Relaxed structures from a DFT study of interstitial Zn at the Ga core of the 30° Shockley partial in GaAs (F-43m)

They can include metastable forms and reference structures, such as a clean host or a free molecule. Learned potentials proposed many of the starting structures, and made any amorphous part.

The defect in the dipole's cell (As288Ga288Zn), relaxed in r2SCAN:
577
Lattice="21.4436 -19.6645 0.9696 20.3312 19.6645 -0.8532 0 0 16.0337" pbc="T T T"
As 12.494 9.402 -0.356
Ga 28.723 10.225 -0.287
As 17.196 6.134 -0.183
As 24.151 6.123 -0.156
Ga 19.516 6.943 -0.153
Ga 26.457 6.939 -0.209
As 19.488 9.396 -0.163
As 26.426 9.39 -0.211
Ga 14.828 10.216 -0.23
Ga 21.805 10.209 -0.159
As 14.854 12.676 -0.2
Ga 17.261 3.684 -0.119
Ga 24.218 3.671 -0.103
As 21.805 12.663 -0.122
Ga 17.185 13.49 -0.129
Ga 24.114 13.479 -0.15
As 24.137 15.933 -0.074
As 17.25 15.946 -0.039
Ga 19.581 16.78 -0.017
As 12.969 -0.455 0.143
Ga 15.215 0.415 0.053
Ga 26.858 -2.863 0.235
Ga 12.987 -2.916 0.288
As 29.268 -6.974 0.403
As 31.617 -3.68 0.416
Ga 10.729 -6.304 0.471
Ga 31.598 -6.145 0.543
As 10.758 -3.895 0.477
As 8.392 -7.006 0.596
Ga 6.1 -2.899 0.721
Ga 33.953 -2.813 0.816
As 6.141 -0.425 0.861
Ga 3.903 0.444 0.969
As 41.227 -0.422 1.104
Ga 38.939 0.416 1.174
As 4.22 2.885 1.206
As 34.202 -0.366 1.33
Ga 6.581 3.686 1.27
As 6.636 6.142 1.372
Ga 34.495 3.752 1.52
As 34.528 6.195 1.54
Ga 8.981 6.926 1.561
Ga 11.336 10.231 1.634
As 11.428 2.81 1.684
As 32.198 2.987 1.672
As 13.69 6.129 1.724
Ga 29.909 6.996 1.668
As 29.892 9.436 1.692
As 9.583 -0.621 1.765
Ga 13.744 3.675 1.798
Ga 27.681 3.676 1.839
As 27.623 6.133 1.784
Ga 16.018 6.947 1.806
Ga 22.992 6.938 1.849
As 16.001 9.403 1.787
As 22.961 9.39 1.841
Ga 18.326 10.216 1.839
Ga 25.27 10.203 1.802
As 25.262 12.655 1.835
As 30.077 -0.425 1.923
As 18.433 2.858 1.909
As 25.383 2.855 1.903
Ga 20.745 3.673 1.916
As 20.68 6.125 1.86
As 18.339 12.671 1.877
Ga 20.659 13.489 1.894
As 23.219 -0.42 2.043
Ga 25.519 0.402 2.001
As 20.71 15.945 1.979
Ga 23.026 16.777 1.959
As 16.277 -0.414 2.113
Ga 11.766 0.397 2.076
Ga 18.575 0.41 2.067
As 18.73 -16.783 2.215
Ga 21.042 -15.955 2.18
As 21.042 -3.684 2.19
Ga 16.409 -2.866 2.217
Ga 23.354 -2.87 2.191
As 21.106 -13.5 2.254
Ga 16.5 -12.664 2.315
Ga 23.425 -12.684 2.264
As 16.502 -10.215 2.337
As 23.447 -10.227 2.292
Ga 18.811 -9.402 2.293
Ga 25.771 -9.417 2.335
As 18.788 -6.95 2.275
As 25.762 -6.96 2.31
Ga 21.1 -6.136 2.258
As 14.116 -3.702 2.308
As 28.048 -3.686 2.283
Ga 30.374 -2.845 2.329
Ga 14.155 -6.156 2.353
Ga 28.089 -6.144 2.379
Ga 9.556 -3.008 2.409
Ga 32.191 0.655 2.415
As 30.449 -10.265 2.488
Ga 11.876 -9.439 2.467
As 11.861 -6.996 2.497
As 32.807 -6.968 2.563
Ga 7.233 -6.199 2.615
As 7.251 -3.755 2.67
Ga 7.495 0.415 2.748
Ga 35.138 -6.144 2.764
As 35.182 -3.682 2.821
Ga 37.539 -2.887 2.944
As 2.836 -0.423 2.978
Ga 0.553 0.422 3.04
As 37.808 -0.435 3.165
Ga 35.544 0.422 3.298
As 7.797 2.828 3.262
As 35.634 2.897 3.486
Ga 10.171 3.586 3.611
As 10.165 6.07 3.598
Ga 33.379 6.994 3.563
Ga 31.086 3.846 3.681
As 31.052 6.262 3.676
Ga 12.497 6.923 3.708
As 12.5 9.393 3.663
Ga 28.735 10.226 3.716
As 14.927 2.854 3.846
As 28.845 2.856 3.828
As 17.19 6.127 3.826
As 24.159 6.126 3.849
Ga 26.465 6.948 3.793
As 19.49 9.396 3.844
As 26.432 9.4 3.794
Ga 14.829 10.221 3.78
Ga 21.807 10.212 3.849
As 14.849 12.684 3.81
Ga 28.929 0.372 3.948
As 21.917 2.855 3.929
Ga 17.253 3.673 3.893
Ga 24.22 3.672 3.901
Ga 19.512 6.941 3.856
As 21.817 12.669 3.885
Ga 17.18 13.492 3.886
Ga 24.13 13.49 3.856
As 24.182 15.948 3.931
As 26.637 -0.423 4.043
Ga 22.06 0.404 4.037
As 17.236 15.948 3.976
Ga 19.565 16.777 3.998
As 19.766 -0.416 4.061
Ga 15.056 0.411 4.087
As 22.185 -16.78 4.177
Ga 24.514 -15.951 4.187
Ga 17.594 -15.941 4.242
As 17.577 -3.688 4.218
As 24.53 -3.691 4.22
Ga 19.878 -2.867 4.185
Ga 26.848 -2.868 4.25
As 12.732 -0.434 4.199
As 17.647 -13.488 4.304
As 24.584 -13.496 4.271
Ga 19.956 -12.673 4.268
Ga 26.916 -12.684 4.334
As 19.967 -10.219 4.295
Ga 22.283 -9.406 4.292
As 15.327 -6.961 4.342
As 22.265 -6.952 4.273
Ga 17.631 -6.139 4.281
Ga 24.585 -6.144 4.297
Ga 12.94 -2.883 4.3
As 13.049 -10.236 4.439
As 26.95 -10.223 4.353
Ga 15.349 -9.409 4.353
As 29.299 -6.936 4.411
As 31.668 -3.591 4.404
Ga 29.286 -9.409 4.462
Ga 10.67 -6.14 4.488
Ga 31.634 -6.076 4.51
As 10.637 -3.66 4.501
As 8.383 -6.991 4.603
Ga 6.17 -2.9 4.723
Ga 34.052 -2.843 4.845
As 6.418 -0.437 4.82
Ga 4.093 0.418 4.941
Ga 32.267 0.656 4.892
As 41.169 -0.424 5.138
Ga 38.884 0.416 5.212
As 4.25 2.875 5.205
As 34.388 -0.428 5.293
Ga 6.598 3.679 5.263
As 6.648 6.14 5.368
Ga 34.514 3.774 5.5
As 32.232 2.988 5.635
As 34.534 6.211 5.552
Ga 8.988 6.931 5.561
Ga 11.33 10.255 5.632
As 11.386 2.786 5.716
As 13.681 6.109 5.741
Ga 29.901 7.01 5.703
As 29.888 9.446 5.711
Ga 13.726 3.648 5.819
Ga 27.672 3.681 5.814
As 27.617 6.138 5.79
Ga 16.011 6.937 5.815
As 15.999 9.396 5.793
As 22.96 9.388 5.848
Ga 18.326 10.21 5.846
Ga 25.268 10.201 5.809
As 25.256 12.65 5.848
As 30.242 -0.356 5.931
As 18.438 2.858 5.914
As 25.375 2.856 5.91
Ga 20.749 3.673 5.922
As 20.681 6.125 5.865
Ga 22.993 6.936 5.853
As 18.344 12.666 5.882
Ga 20.664 13.488 5.899
Ga 18.591 0.409 6.037
Ga 25.485 0.402 6.032
As 20.721 15.944 5.977
Ga 23.036 16.782 5.953
As 16.301 -0.42 6.059
As 23.194 -0.421 6.068
As 18.724 -16.783 6.228
Ga 21.037 -15.952 6.193
As 21.039 -3.684 6.205
Ga 16.41 -2.871 6.21
Ga 23.35 -2.871 6.203
As 21.104 -13.496 6.265
Ga 16.507 -12.658 6.323
Ga 23.423 -12.674 6.274
As 23.451 -10.218 6.3
Ga 18.813 -9.399 6.305
Ga 25.778 -9.405 6.345
As 18.787 -6.948 6.29
As 25.776 -6.946 6.316
Ga 14.16 -6.159 6.347
Ga 21.099 -6.136 6.271
As 14.118 -3.707 6.285
As 28.077 -3.659 6.287
Ga 30.405 -2.789 6.318
Ga 11.626 0.386 6.273
As 16.505 -10.21 6.351
Ga 11.875 -9.44 6.442
As 11.864 -6.999 6.437
Ga 28.106 -6.121 6.385
As 30.452 -10.258 6.493
As 32.793 -6.934 6.558
Ga 7.227 -6.212 6.633
Ga 9.523 -3.007 6.627
As 7.225 -3.772 6.716
Ga 35.133 -6.146 6.78
As 35.18 -3.686 6.874
As 2.88 -0.416 6.92
Ga 7.352 0.437 6.95
Ga 37.531 -2.875 6.961
Ga 0.591 0.423 6.999
As 37.715 -0.415 7.207
As 9.517 -0.613 7.257
Ga 35.419 0.442 7.343
As 7.759 2.856 7.29
As 35.604 2.903 7.486
Ga 10.149 3.606 7.633
As 10.156 6.084 7.608
Ga 33.37 7.007 7.572
Ga 31.08 3.745 7.662
As 31.067 6.195 7.672
Ga 12.49 6.934 7.712
As 12.496 9.407 7.662
Ga 28.722 10.227 7.727
As 28.813 2.888 7.826
As 17.198 6.133 7.834
Ga 26.454 6.944 7.799
As 26.425 9.394 7.802
Ga 14.831 10.217 7.786
As 14.857 12.677 7.815
Ga 28.993 0.441 7.887
As 14.951 2.851 7.854
As 21.911 2.853 7.939
Ga 17.263 3.683 7.898
Ga 24.216 3.672 7.909
As 24.151 6.124 7.859
Ga 19.518 6.943 7.864
As 19.49 9.396 7.854
Ga 21.806 10.208 7.858
As 21.806 12.663 7.896
Ga 17.189 13.49 7.888
Ga 24.115 13.478 7.867
As 24.139 15.933 7.944
As 26.694 -0.408 8.022
As 17.256 15.946 7.974
Ga 19.586 16.78 8
As 19.72 -0.414 8.077
Ga 15.216 0.414 8.07
Ga 22.021 0.401 8.052
As 22.197 -16.781 8.177
Ga 24.525 -15.952 8.186
As 17.56 -3.683 8.229
As 24.541 -3.682 8.224
Ga 19.865 -2.865 8.194
Ga 26.861 -2.856 8.25
As 12.971 -0.456 8.159
Ga 17.583 -15.956 8.251
As 17.64 -13.498 8.313
As 24.59 -13.497 8.271
Ga 19.951 -12.679 8.278
Ga 26.923 -12.693 8.336
As 19.97 -10.223 8.303
Ga 22.286 -9.406 8.302
As 22.272 -6.951 8.28
Ga 17.618 -6.136 8.291
Ga 24.593 -6.137 8.303
Ga 12.988 -2.916 8.305
As 13.027 -10.21 8.45
As 26.952 -10.229 8.36
Ga 15.337 -9.405 8.363
As 15.312 -6.954 8.354
As 29.295 -6.936 8.421
As 31.643 -3.586 8.416
Ga 29.285 -9.41 8.47
Ga 10.73 -6.303 8.488
Ga 31.624 -6.069 8.522
As 10.758 -3.894 8.494
As 8.392 -7.004 8.612
Ga 6.101 -2.9 8.739
Ga 34.001 -2.813 8.871
As 6.144 -0.426 8.88
Ga 3.908 0.445 8.988
As 41.228 -0.421 9.121
Ga 38.937 0.413 9.185
As 4.223 2.887 9.224
As 34.172 -0.372 9.299
Ga 6.583 3.689 9.287
As 6.638 6.146 9.389
Ga 34.494 3.755 9.522
As 34.527 6.197 9.553
Ga 8.983 6.931 9.577
Ga 11.33 10.254 9.64
As 11.429 2.81 9.701
As 32.188 3.018 9.676
As 13.691 6.129 9.74
Ga 29.905 7.005 9.683
As 29.89 9.443 9.709
As 9.585 -0.621 9.783
Ga 13.745 3.674 9.815
Ga 27.669 3.698 9.842
As 27.617 6.15 9.795
Ga 16.019 6.946 9.823
As 16.002 9.402 9.803
Ga 25.271 10.203 9.818
As 30.036 -0.402 9.945
As 18.434 2.858 9.926
As 25.378 2.858 9.917
Ga 20.746 3.673 9.933
As 20.681 6.125 9.877
Ga 22.993 6.937 9.865
As 22.962 9.39 9.858
Ga 18.327 10.214 9.856
As 18.339 12.67 9.895
As 25.263 12.654 9.852
Ga 20.659 13.488 9.912
Ga 25.505 0.404 10.009
As 20.711 15.944 9.996
Ga 23.026 16.775 9.977
As 16.279 -0.414 10.13
As 23.207 -0.419 10.055
Ga 11.768 0.397 10.093
Ga 18.576 0.41 10.084
As 18.733 -16.787 10.23
Ga 21.044 -15.955 10.196
As 21.041 -3.684 10.206
Ga 16.41 -2.866 10.234
Ga 23.353 -2.869 10.206
As 21.107 -13.5 10.271
Ga 16.499 -12.664 10.33
Ga 23.427 -12.682 10.281
As 23.45 -10.225 10.308
Ga 18.811 -9.402 10.309
As 18.788 -6.95 10.291
As 25.768 -6.955 10.325
Ga 21.1 -6.136 10.274
As 14.117 -3.701 10.325
As 28.051 -3.676 10.3
Ga 30.371 -2.815 10.339
Ga 32.167 0.669 10.313
As 16.502 -10.215 10.353
Ga 25.775 -9.412 10.352
Ga 14.156 -6.155 10.371
Ga 28.094 -6.134 10.397
Ga 9.557 -3.009 10.426
As 30.45 -10.257 10.504
Ga 11.875 -9.434 10.486
As 11.861 -6.993 10.515
As 32.793 -6.934 10.564
Ga 7.234 -6.2 10.632
As 7.252 -3.755 10.688
Ga 35.136 -6.149 10.777
Ga 7.497 0.415 10.765
As 35.193 -3.69 10.855
Ga 37.548 -2.887 10.955
As 2.836 -0.424 10.995
Ga 0.553 0.422 11.056
As 37.784 -0.433 11.17
Ga 35.5 0.378 11.269
As 7.798 2.828 11.279
As 35.619 2.866 11.479
Ga 10.171 3.587 11.627
As 10.165 6.07 11.613
Ga 33.381 6.994 11.579
Ga 31.08 3.86 11.695
As 31.049 6.272 11.691
Ga 12.494 6.928 11.718
As 12.495 9.401 11.67
Ga 28.736 10.226 11.736
As 28.829 2.895 11.833
As 17.191 6.127 11.843
Ga 26.463 6.951 11.811
As 26.432 9.402 11.813
Ga 14.826 10.219 11.794
As 14.843 12.681 11.827
Ga 28.876 0.428 11.937
As 14.928 2.855 11.863
As 21.917 2.855 11.947
Ga 17.254 3.673 11.91
Ga 24.219 3.673 11.918
As 24.159 6.126 11.867
Ga 19.513 6.94 11.874
As 19.49 9.395 11.862
Ga 21.808 10.211 11.867
As 21.817 12.668 11.903
Ga 17.176 13.488 11.902
Ga 24.13 13.488 11.874
As 24.182 15.947 11.949
As 17.232 15.944 11.993
Ga 19.561 16.775 12.014
As 19.765 -0.416 12.079
As 26.61 -0.42 12.054
Ga 15.058 0.411 12.104
Ga 22.059 0.404 12.055
As 22.186 -16.781 12.194
Ga 24.514 -15.951 12.205
As 17.577 -3.688 12.235
As 24.529 -3.689 12.235
Ga 19.879 -2.867 12.201
As 12.733 -0.434 12.216
Ga 17.581 -15.957 12.25
As 17.64 -13.499 12.318
As 24.584 -13.496 12.288
Ga 19.95 -12.679 12.283
As 19.965 -10.223 12.31
Ga 22.281 -9.408 12.308
As 22.264 -6.954 12.288
Ga 17.631 -6.14 12.298
Ga 24.584 -6.143 12.313
Ga 12.941 -2.882 12.318
Ga 26.846 -2.864 12.266
Ga 26.916 -12.684 12.352
As 26.95 -10.223 12.37
Ga 15.35 -9.408 12.37
As 15.327 -6.961 12.359
As 29.298 -6.935 12.429
As 31.661 -3.587 12.421
As 13.05 -10.236 12.456
Ga 29.285 -9.409 12.481
Ga 10.67 -6.139 12.506
Ga 31.631 -6.074 12.535
As 10.637 -3.659 12.519
As 8.384 -6.991 12.622
Ga 6.17 -2.901 12.74
As 6.418 -0.437 12.836
Ga 32.232 0.688 12.781
Ga 34.036 -2.849 12.867
Ga 4.091 0.417 12.957
As 41.156 -0.424 13.147
Ga 38.871 0.418 13.22
As 4.249 2.873 13.222
As 34.34 -0.426 13.315
Ga 6.597 3.676 13.279
As 6.646 6.136 13.385
Ga 34.511 3.753 13.503
As 32.222 2.982 13.644
As 34.534 6.194 13.563
Ga 8.986 6.926 13.577
Ga 11.328 10.249 13.645
As 11.386 2.786 13.732
Ga 29.904 7.006 13.725
As 29.89 9.443 13.731
Ga 13.724 3.65 13.833
Ga 27.667 3.69 13.836
As 13.678 6.112 13.753
As 27.616 6.144 13.811
Ga 16.01 6.937 13.831
As 15.997 9.396 13.809
Ga 25.269 10.199 13.829
As 30.207 -0.355 13.916
As 18.439 2.858 13.932
As 25.374 2.857 13.929
Ga 20.75 3.672 13.941
As 20.682 6.124 13.884
Ga 22.994 6.936 13.872
As 22.96 9.388 13.866
Ga 18.324 10.21 13.863
As 25.257 12.648 13.867
As 18.341 12.666 13.898
Ga 20.662 13.488 13.915
As 20.717 15.944 13.994
Ga 23.033 16.782 13.97
As 16.302 -0.42 14.077
As 23.191 -0.422 14.087
Ga 18.593 0.409 14.056
Ga 25.48 0.404 14.053
As 18.716 -16.783 14.242
Ga 21.032 -15.953 14.208
As 21.039 -3.686 14.221
Ga 16.411 -2.871 14.227
Ga 23.35 -2.872 14.22
As 21.1 -13.498 14.28
Ga 16.504 -12.664 14.338
Ga 23.42 -12.677 14.29
As 23.447 -10.221 14.316
Ga 18.811 -9.402 14.321
As 18.787 -6.95 14.306
As 25.77 -6.951 14.332
Ga 21.098 -6.138 14.287
As 14.119 -3.707 14.302
As 28.069 -3.664 14.304
Ga 11.626 0.386 14.289
As 16.503 -10.214 14.366
Ga 25.774 -9.41 14.362
Ga 14.161 -6.16 14.364
Ga 28.098 -6.129 14.403
Ga 30.412 -2.817 14.355
As 30.449 -10.265 14.51
Ga 11.877 -9.442 14.46
As 11.865 -7.001 14.455
As 32.782 -6.945 14.584
Ga 9.523 -3.006 14.644
Ga 7.227 -6.212 14.651
As 7.225 -3.772 14.734
Ga 35.123 -6.155 14.8
As 35.173 -3.695 14.885
As 2.872 -0.416 14.933
Ga 37.526 -2.883 14.98
Ga 0.581 0.421 15.012
Ga 7.351 0.436 14.966
As 37.722 -0.421 15.223
As 9.517 -0.613 15.273
As 7.759 2.854 15.307
Zn 32.433 -0.905 15.366
Ga 35.44 0.452 15.371
As 35.601 2.91 15.506
Ga 10.148 3.604 15.65
As 10.155 6.082 15.625
Ga 33.373 6.995 15.587
Ga 31.086 3.724 15.692
As 31.072 6.178 15.692
Ga 12.49 6.931 15.728
As 28.814 2.882 15.844
Ga 28.991 0.436 15.916
As 14.949 2.853 15.869
As 26.695 -0.414 16.04
As 21.913 2.852 15.958
As 19.724 -0.414 16.097
Ga 22.025 0.4 16.075
As 22.19 -16.784 16.192
Ga 24.518 -15.958 16.202
As 17.56 -3.684 16.245
As 24.538 -3.686 16.243
Ga 19.865 -2.865 16.211
Ga 17.581 -15.953 16.269
As 17.639 -13.496 16.33
As 24.582 -13.505 16.287
Ga 19.95 -12.679 16.295
As 19.968 -10.223 16.32
Ga 22.284 -9.407 16.319
As 22.27 -6.953 16.297
Ga 17.618 -6.137 16.308
Ga 24.59 -6.14 16.321
Ga 26.914 -12.706 16.353
As 26.938 -10.246 16.377
Ga 15.337 -9.409 16.379
As 15.312 -6.957 16.37
As 13.028 -10.219 16.465
Ga 29.268 -9.436 16.487
